Relaxed structures from a DFT study of CF2 adsorbed on bare Al(111)

They can include metastable forms and reference structures, such as a clean host or a free molecule. Learned potentials proposed many of the starting structures, and made any amorphous part.

A slab (Al64CF2), relaxed in r2SCAN+rVV10 with the first 32 atoms held:
67
Lattice="11.281 0 0 -5.6405 9.7697 0 0 0 24" pbc="T T F"
Al 0 1.628 5
Al 2.82 1.628 5
Al 5.641 1.628 5
Al 8.461 1.628 5
Al -1.41 4.071 5
Al 1.41 4.071 5
Al 4.23 4.071 5
Al 7.051 4.071 5
Al -2.82 6.513 5
Al 0 6.513 5
Al 2.82 6.513 5
Al 5.641 6.513 5
Al -4.23 8.956 5
Al -1.41 8.956 5
Al 1.41 8.956 5
Al 4.23 8.956 5
Al 1.41 0.814 7.303
Al 4.23 0.814 7.303
Al 7.051 0.814 7.303
Al 9.871 0.814 7.303
Al 0 3.257 7.303
Al 2.82 3.257 7.303
Al 5.641 3.257 7.303
Al 8.461 3.257 7.303
Al -1.41 5.699 7.303
Al 1.41 5.699 7.303
Al 4.23 5.699 7.303
Al 7.051 5.699 7.303
Al -2.82 8.141 7.303
Al 0 8.141 7.303
Al 2.82 8.141 7.303
Al 5.641 8.141 7.303
Al 0.001 0.005 9.611
Al 2.808 0.01 9.624
Al 4.206 2.442 9.623
Al 7.023 2.444 9.606
Al 9.853 2.448 9.595
Al 1.408 2.467 9.633
Al 2.789 4.874 9.623
Al 5.624 4.888 9.607
Al 8.44 4.897 9.596
Al -4.234 7.336 9.612
Al -1.411 7.323 9.638
Al 1.371 7.308 9.634
Al 4.233 7.333 9.588
Al -0.03 9.766 9.62
Al 2.804 9.767 9.612
Al 0.013 4.908 9.732
Al 2.893 6.568 11.838
Al -0.023 1.639 11.92
Al 5.606 1.627 11.932
Al 8.421 1.616 11.921
Al -1.508 4.034 11.869
Al 4.199 4.08 11.931
Al 7.005 4.073 11.929
Al -2.853 6.514 11.939
Al 5.651 6.522 11.93
Al 1.386 8.949 11.923
Al -4.237 8.975 11.935
Al 4.234 8.977 11.916
Al 2.801 1.64 11.967
Al -1.432 8.969 11.964
Al 1.393 4.047 12.127
Al -0.063 6.54 12.137
C 0.76 5.355 13.637
F 1.769 5.947 14.393
F -0.092 4.824 14.578

A slab (Al64CF2), relaxed in r2SCAN+rVV10 with the first 32 atoms held:
67
Lattice="11.281 0 0 -5.6405 9.7697 0 0 0 24" pbc="T T F"
Al 0 1.628 5
Al 2.82 1.628 5
Al 5.641 1.628 5
Al 8.461 1.628 5
Al -1.41 4.071 5
Al 1.41 4.071 5
Al 4.23 4.071 5
Al 7.051 4.071 5
Al -2.82 6.513 5
Al 0 6.513 5
Al 2.82 6.513 5
Al 5.641 6.513 5
Al -4.23 8.956 5
Al -1.41 8.956 5
Al 1.41 8.956 5
Al 4.23 8.956 5
Al 1.41 0.814 7.303
Al 4.23 0.814 7.303
Al 7.051 0.814 7.303
Al 9.871 0.814 7.303
Al 0 3.257 7.303
Al 2.82 3.257 7.303
Al 5.641 3.257 7.303
Al 8.461 3.257 7.303
Al -1.41 5.699 7.303
Al 1.41 5.699 7.303
Al 4.23 5.699 7.303
Al 7.051 5.699 7.303
Al -2.82 8.141 7.303
Al 0 8.141 7.303
Al 2.82 8.141 7.303
Al 5.641 8.141 7.303
Al 2.823 0.003 9.638
Al 11.266 0.006 9.624
Al 1.401 2.441 9.612
Al 9.867 2.438 9.611
Al 4.21 2.454 9.596
Al 7.037 2.455 9.595
Al -2.826 4.9 9.612
Al -0.003 4.879 9.588
Al 2.809 4.897 9.608
Al 5.625 4.908 9.605
Al 4.219 7.349 9.623
Al -4.242 7.354 9.62
Al -1.413 7.37 9.635
Al 1.404 7.36 9.623
Al 2.798 9.759 9.633
Al -0.014 9.747 9.731
Al -0.011 6.42 11.838
Al -0.02 1.623 11.935
Al 8.44 1.642 11.921
Al 2.803 1.656 11.939
Al 5.624 1.73 11.87
Al -1.427 4.056 11.917
Al 1.407 4.056 11.93
Al 4.206 4.108 11.928
Al 7.041 4.11 11.921
Al -2.827 6.536 11.923
Al 2.797 6.535 11.931
Al 5.625 6.543 11.932
Al -4.253 8.967 11.964
Al 4.211 8.965 11.967
Al -1.465 8.997 12.135
Al 1.423 8.982 12.125
C -0.027 8.865 13.633
F -0.034 7.685 14.376
F 5.648 0.088 14.585

A slab (Al64CF2), relaxed in r2SCAN+rVV10 with the first 32 atoms held:
67
Lattice="11.281 0 0 -5.6405 9.7697 0 0 0 24" pbc="T T F"
Al 0 1.628 5
Al 2.82 1.628 5
Al 5.641 1.628 5
Al 8.461 1.628 5
Al -1.41 4.071 5
Al 1.41 4.071 5
Al 4.23 4.071 5
Al 7.051 4.071 5
Al -2.82 6.513 5
Al 0 6.513 5
Al 2.82 6.513 5
Al 5.641 6.513 5
Al -4.23 8.956 5
Al -1.41 8.956 5
Al 1.41 8.956 5
Al 4.23 8.956 5
Al 1.41 0.814 7.303
Al 4.23 0.814 7.303
Al 7.051 0.814 7.303
Al 9.871 0.814 7.303
Al 0 3.257 7.303
Al 2.82 3.257 7.303
Al 5.641 3.257 7.303
Al 8.461 3.257 7.303
Al -1.41 5.699 7.303
Al 1.41 5.699 7.303
Al 4.23 5.699 7.303
Al 7.051 5.699 7.303
Al -2.82 8.141 7.303
Al 0 8.141 7.303
Al 2.82 8.141 7.303
Al 5.641 8.141 7.303
Al 2.811 0.006 9.611
Al 5.635 0.004 9.635
Al 11.271 0.003 9.611
Al -1.403 2.444 9.584
Al 1.39 2.449 9.594
Al 4.216 2.436 9.612
Al 7.038 2.426 9.608
Al 0.002 4.908 9.607
Al 2.816 4.891 9.6
Al 5.622 4.885 9.608
Al 8.444 4.892 9.603
Al 4.221 7.333 9.608
Al 7.037 7.344 9.612
Al 2.82 9.75 9.603
Al -1.375 7.328 9.675
Al 1.395 7.325 9.656
Al -0.013 1.63 11.917
Al 2.728 1.682 11.898
Al 8.534 1.67 11.863
Al -1.431 4.073 11.871
Al 1.417 4.076 11.892
Al 4.222 4.067 11.941
Al 7.034 4.064 11.923
Al -2.861 6.51 11.901
Al 2.834 6.509 11.922
Al 5.628 6.511 11.924
Al 5.64 1.696 11.962
Al -4.267 8.97 11.957
Al -1.527 8.951 11.952
Al 1.502 8.956 11.962
Al 4.24 8.968 11.953
Al -0.006 6.411 12.21
C -0.019 9.745 13.026
F -0.054 6.707 13.866
F -0.031 9.741 14.4

A slab (Al64CF2), relaxed in rev-vdW-DF2 with the first 32 atoms held:
67
Lattice="11.4311 0 0 -5.7155 9.8996 0 0 0 24.3192" pbc="T T F"
Al 0 1.65 5.066
Al 2.857 1.65 5.066
Al 5.716 1.65 5.066
Al 8.573 1.65 5.066
Al -1.429 4.125 5.066
Al 1.429 4.125 5.066
Al 4.286 4.125 5.066
Al 7.145 4.125 5.066
Al -2.857 6.6 5.066
Al 0 6.6 5.066
Al 2.857 6.6 5.066
Al 5.716 6.6 5.066
Al -4.286 9.075 5.066
Al -1.429 9.075 5.066
Al 1.429 9.075 5.066
Al 4.286 9.075 5.066
Al 1.429 0.825 7.4
Al 4.286 0.825 7.4
Al 7.145 0.825 7.4
Al 10.002 0.825 7.4
Al 0 3.3 7.4
Al 2.858 3.3 7.4
Al 5.716 3.3 7.4
Al 8.573 3.3 7.4
Al -1.429 5.775 7.4
Al 1.429 5.775 7.4
Al 4.286 5.775 7.4
Al 7.145 5.775 7.4
Al -2.857 8.249 7.4
Al 0 8.249 7.4
Al 2.858 8.249 7.4
Al 5.716 8.249 7.4
Al 0.001 0.001 9.718
Al 2.857 0.006 9.725
Al -1.423 2.481 9.728
Al 1.427 2.497 9.732
Al 4.29 2.483 9.748
Al 7.154 2.453 9.712
Al -2.849 4.974 9.744
Al 1.428 7.427 9.746
Al 0.007 9.889 9.744
Al 2.867 9.888 9.735
Al 0.002 4.97 9.751
Al 2.86 4.976 9.751
Al 5.722 4.986 9.762
Al -1.442 7.406 9.759
Al 4.309 7.42 9.755
Al 7.145 7.378 9.902
Al 7.156 4.01 11.989
Al -4.274 9.185 12.035
Al 5.724 1.615 12.097
Al 8.6 1.615 12.086
Al 0.001 1.686 12.08
Al 2.88 1.688 12.101
Al -1.438 4.143 12.091
Al 1.44 4.15 12.092
Al 4.314 4.141 12.099
Al 0.003 6.599 12.131
Al 2.867 6.601 12.122
Al 1.433 9.049 12.095
Al -1.427 9.076 12.096
Al 4.302 9.087 12.095
Al -2.806 6.624 12.322
Al 5.675 6.637 12.334
C 7.148 6.52 13.811
F 7.143 5.341 14.573
F -4.252 7.536 14.758

A slab (Al64CF2), relaxed in vdW-DF2 with the first 32 atoms held:
67
Lattice="11.5698 0 0 -5.7849 10.0198 0 0 0 24.6144" pbc="T T F"
Al 0 1.67 5.128
Al 2.892 1.67 5.128
Al 5.785 1.67 5.128
Al 8.678 1.67 5.128
Al -1.446 4.175 5.128
Al 1.446 4.175 5.128
Al 4.338 4.175 5.128
Al 7.231 4.175 5.128
Al -2.892 6.68 5.128
Al 0 6.68 5.128
Al 2.892 6.68 5.128
Al 5.785 6.68 5.128
Al -4.338 9.185 5.128
Al -1.446 9.185 5.128
Al 1.446 9.185 5.128
Al 4.338 9.185 5.128
Al 1.446 0.835 7.49
Al 4.338 0.835 7.49
Al 7.231 0.835 7.49
Al 10.124 0.835 7.49
Al 0 3.34 7.49
Al 2.892 3.34 7.49
Al 5.785 3.34 7.49
Al 8.678 3.34 7.49
Al -1.446 5.845 7.49
Al 1.446 5.845 7.49
Al 4.338 5.845 7.49
Al 7.231 5.845 7.49
Al -2.892 8.349 7.49
Al 0 8.349 7.49
Al 2.892 8.349 7.49
Al 5.785 8.349 7.49
Al 7.247 2.446 9.82
Al -1.424 2.498 9.831
Al -2.88 5.015 9.836
Al 1.451 7.52 9.849
Al -5.753 9.999 9.841
Al 2.925 9.992 9.842
Al 1.454 2.539 9.852
Al 4.343 2.507 9.873
Al 0.004 5.046 9.873
Al 5.797 5.031 9.864
Al 2.91 5.053 9.88
Al -1.477 7.492 9.882
Al 4.395 7.505 9.866
Al -2.893 10.014 9.86
Al 0.002 9.998 9.867
Al 7.24 7.414 10.21
Al 7.257 4.016 12.115
Al 8.723 1.601 12.222
Al 0.003 1.749 12.218
Al -1.477 4.223 12.223
Al 1.473 4.23 12.237
Al 1.47 9.133 12.226
Al 4.395 9.194 12.244
Al -4.301 9.38 12.239
Al 5.82 1.606 12.266
Al 2.948 1.763 12.283
Al 4.421 4.22 12.271
Al 0.01 6.693 12.284
Al 2.939 6.692 12.276
Al -1.434 9.204 12.283
Al -2.773 6.778 12.658
Al 5.734 6.762 12.692
C 7.279 6.625 14.093
F 7.288 5.411 14.859
F -4.269 7.649 15.083

A slab (Al64), relaxed in rev-vdW-DF2 with the first 32 atoms held:
64
Lattice="11.4311 0 0 -5.7155 9.8996 0 0 0 24.3192" pbc="T T F"
Al 0 1.65 5.066
Al 2.857 1.65 5.066
Al 5.716 1.65 5.066
Al 8.573 1.65 5.066
Al -1.429 4.125 5.066
Al 1.429 4.125 5.066
Al 4.286 4.125 5.066
Al 7.145 4.125 5.066
Al -2.857 6.6 5.066
Al 0 6.6 5.066
Al 2.857 6.6 5.066
Al 5.716 6.6 5.066
Al -4.286 9.075 5.066
Al -1.429 9.075 5.066
Al 1.429 9.075 5.066
Al 4.286 9.075 5.066
Al 1.429 0.825 7.4
Al 4.286 0.825 7.4
Al 7.145 0.825 7.4
Al 10.002 0.825 7.4
Al 0 3.3 7.4
Al 2.858 3.3 7.4
Al 5.716 3.3 7.4
Al 8.573 3.3 7.4
Al -1.429 5.775 7.4
Al 1.429 5.775 7.4
Al 4.286 5.775 7.4
Al 7.145 5.775 7.4
Al -2.857 8.249 7.4
Al 0 8.249 7.4
Al 2.858 8.249 7.4
Al 5.716 8.249 7.4
Al 2.843 0.008 9.751
Al 5.702 0.008 9.751
Al 8.559 0.008 9.751
Al 11.417 0.008 9.751
Al 1.415 2.483 9.751
Al 4.273 2.483 9.751
Al 7.131 2.483 9.751
Al 9.988 2.483 9.751
Al -0.014 4.958 9.751
Al 2.844 4.958 9.751
Al 5.702 4.958 9.751
Al 8.559 4.958 9.751
Al -1.443 7.433 9.751
Al 1.415 7.433 9.751
Al 4.273 7.433 9.751
Al 7.131 7.433 9.751
Al -0.02 1.661 12.113
Al 2.838 1.661 12.113
Al 5.697 1.661 12.113
Al 8.554 1.661 12.113
Al -1.448 4.136 12.113
Al 1.41 4.136 12.113
Al 4.268 4.136 12.113
Al 7.125 4.136 12.113
Al -2.877 6.611 12.113
Al -0.02 6.611 12.113
Al 2.839 6.611 12.113
Al 5.696 6.611 12.113
Al -4.306 9.085 12.113
Al -1.448 9.086 12.113
Al 1.409 9.086 12.113
Al 4.268 9.086 12.113

The free adsorbate (CF2), relaxed in rev-vdW-DF2:
3
CF2
C -0.334 0.287 -0.307
F -0.414 -0.992 -0.006
F 0.749 0.705 0.313

The free adsorbate (CF2), relaxed in vdW-DF2:
3
CF2
C -0.338 0.29 -0.311
F -0.419 -1.003 -0.006
F 0.757 0.712 0.316

A slab (Al64CF2), relaxed in rev-vdW-DF2 with the first 32 atoms held:
67
Lattice="11.4311 0 0 -5.7155 9.8996 0 0 0 24.3192" pbc="T T F"
Al 0 1.65 5.066
Al 2.857 1.65 5.066
Al 5.716 1.65 5.066
Al 8.573 1.65 5.066
Al -1.429 4.125 5.066
Al 1.429 4.125 5.066
Al 4.286 4.125 5.066
Al 7.145 4.125 5.066
Al -2.857 6.6 5.066
Al 0 6.6 5.066
Al 2.857 6.6 5.066
Al 5.716 6.6 5.066
Al -4.286 9.075 5.066
Al -1.429 9.075 5.066
Al 1.429 9.075 5.066
Al 4.286 9.075 5.066
Al 1.429 0.825 7.4
Al 4.286 0.825 7.4
Al 7.145 0.825 7.4
Al 10.002 0.825 7.4
Al 0 3.3 7.4
Al 2.858 3.3 7.4
Al 5.716 3.3 7.4
Al 8.573 3.3 7.4
Al -1.429 5.775 7.4
Al 1.429 5.775 7.4
Al 4.286 5.775 7.4
Al 7.145 5.775 7.4
Al -2.857 8.249 7.4
Al 0 8.249 7.4
Al 2.858 8.249 7.4
Al 5.716 8.249 7.4
Al 2.855 0.012 9.706
Al 1.43 2.483 9.729
Al 4.282 2.477 9.726
Al 10.01 2.455 9.739
Al 2.858 4.941 9.726
Al 5.697 4.946 9.704
Al 8.567 4.944 9.707
Al -1.4 7.411 9.718
Al 1.425 7.423 9.748
Al 4.292 7.418 9.704
Al 7.139 7.43 9.695
Al -5.699 9.896 9.712
Al 5.727 0.027 9.797
Al 7.134 2.448 9.805
Al 0.008 4.989 9.777
Al 2.868 9.893 9.791
Al 7.145 4.169 12.023
Al -2.839 6.581 12.014
Al 5.725 6.586 12.03
Al -1.448 9.024 12.009
Al -4.265 9.067 12.035
Al 0.042 1.624 12.105
Al 2.87 1.629 12.088
Al -1.426 4.124 12.066
Al 1.443 4.115 12.071
Al 4.301 4.131 12.081
Al 2.873 6.589 12.075
Al 4.342 9.044 12.058
Al 5.649 1.695 12.213
Al 8.688 1.7 12.191
Al 1.424 8.977 12.151
Al -0.003 6.559 12.614
C 7.178 0.816 13.202
F -0.034 6.541 14.309
F 7.205 0.767 14.598

A slab (Al64CF2), relaxed in vdW-DF2 with the first 32 atoms held:
67
Lattice="11.5698 0 0 -5.7849 10.0198 0 0 0 24.6144" pbc="T T F"
Al 0 1.67 5.128
Al 2.892 1.67 5.128
Al 5.785 1.67 5.128
Al 8.678 1.67 5.128
Al -1.446 4.175 5.128
Al 1.446 4.175 5.128
Al 4.338 4.175 5.128
Al 7.231 4.175 5.128
Al -2.892 6.68 5.128
Al 0 6.68 5.128
Al 2.892 6.68 5.128
Al 5.785 6.68 5.128
Al -4.338 9.185 5.128
Al -1.446 9.185 5.128
Al 1.446 9.185 5.128
Al 4.338 9.185 5.128
Al 1.446 0.835 7.49
Al 4.338 0.835 7.49
Al 7.231 0.835 7.49
Al 10.124 0.835 7.49
Al 0 3.34 7.49
Al 2.892 3.34 7.49
Al 5.785 3.34 7.49
Al 8.678 3.34 7.49
Al -1.446 5.845 7.49
Al 1.446 5.845 7.49
Al 4.338 5.845 7.49
Al 7.231 5.845 7.49
Al -2.892 8.349 7.49
Al 0 8.349 7.49
Al 2.892 8.349 7.49
Al 5.785 8.349 7.49
Al 2.901 0.002 9.811
Al -1.419 2.489 9.85
Al 1.475 2.533 9.841
Al 4.326 2.515 9.842
Al 5.756 4.999 9.815
Al 8.686 4.989 9.838
Al -4.335 7.511 9.803
Al -1.425 7.485 9.824
Al 4.354 7.501 9.812
Al -5.739 10.015 9.805
Al 7.21 2.464 9.913
Al 0.009 5.05 9.881
Al 2.872 5.039 9.87
Al 1.449 7.548 9.892
Al 2.92 10.009 9.878
Al 0.002 10.015 9.956
Al 0.088 1.65 12.242
Al 2.934 1.671 12.224
Al 4.35 4.21 12.237
Al 7.239 4.209 12.161
Al -2.837 6.614 12.192
Al 5.823 6.664 12.162
Al -1.523 9.047 12.188
Al 4.423 9.132 12.174
Al -4.309 9.178 12.155
Al 8.837 1.641 12.315
Al -1.431 4.142 12.262
Al 1.432 4.219 12.271
Al 2.876 6.687 12.287
Al 5.714 1.735 12.401
Al 1.25 8.91 12.463
C 7.275 0.748 13.258
Al -0.106 6.538 13.304
F 7.345 0.786 14.716
F -0.177 6.457 14.998

A slab (Al64), relaxed in vdW-DF2 with the first 32 atoms held:
64
Lattice="11.5698 0 0 -5.7849 10.0198 0 0 0 24.6144" pbc="T T F"
Al 0 1.67 5.128
Al 2.892 1.67 5.128
Al 5.785 1.67 5.128
Al 8.678 1.67 5.128
Al -1.446 4.175 5.128
Al 1.446 4.175 5.128
Al 4.338 4.175 5.128
Al 7.231 4.175 5.128
Al -2.892 6.68 5.128
Al 0 6.68 5.128
Al 2.892 6.68 5.128
Al 5.785 6.68 5.128
Al -4.338 9.185 5.128
Al -1.446 9.185 5.128
Al 1.446 9.185 5.128
Al 4.338 9.185 5.128
Al 1.446 0.835 7.49
Al 4.338 0.835 7.49
Al 7.231 0.835 7.49
Al 10.124 0.835 7.49
Al 0 3.34 7.49
Al 2.892 3.34 7.49
Al 5.785 3.34 7.49
Al 8.678 3.34 7.49
Al -1.446 5.845 7.49
Al 1.446 5.845 7.49
Al 4.338 5.845 7.49
Al 7.231 5.845 7.49
Al -2.892 8.349 7.49
Al 0 8.349 7.49
Al 2.892 8.349 7.49
Al 5.785 8.349 7.49
Al -1.424 2.493 9.867
Al 1.471 2.492 9.87
Al 4.362 2.493 9.874
Al 7.253 2.494 9.87
Al -2.87 4.999 9.87
Al 0.022 4.998 9.866
Al 2.916 4.997 9.869
Al 5.807 4.997 9.873
Al -4.315 7.503 9.87
Al -1.423 7.504 9.868
Al 1.468 7.502 9.867
Al 4.361 7.503 9.868
Al -5.76 10.007 9.869
Al -2.869 10.008 9.874
Al 0.021 10.008 9.869
Al 2.914 10.007 9.866
Al 0.038 1.649 12.275
Al 2.932 1.648 12.288
Al 5.826 1.65 12.283
Al 8.717 1.65 12.27
Al -1.405 4.154 12.271
Al 1.485 4.153 12.273
Al 4.378 4.154 12.287
Al 7.272 4.157 12.287
Al -2.85 6.659 12.273
Al 0.042 6.659 12.27
Al 2.93 6.66 12.272
Al 5.823 6.66 12.275
Al -4.299 9.16 12.285
Al -1.405 9.163 12.281
Al 1.487 9.166 12.27
Al 4.377 9.165 12.271
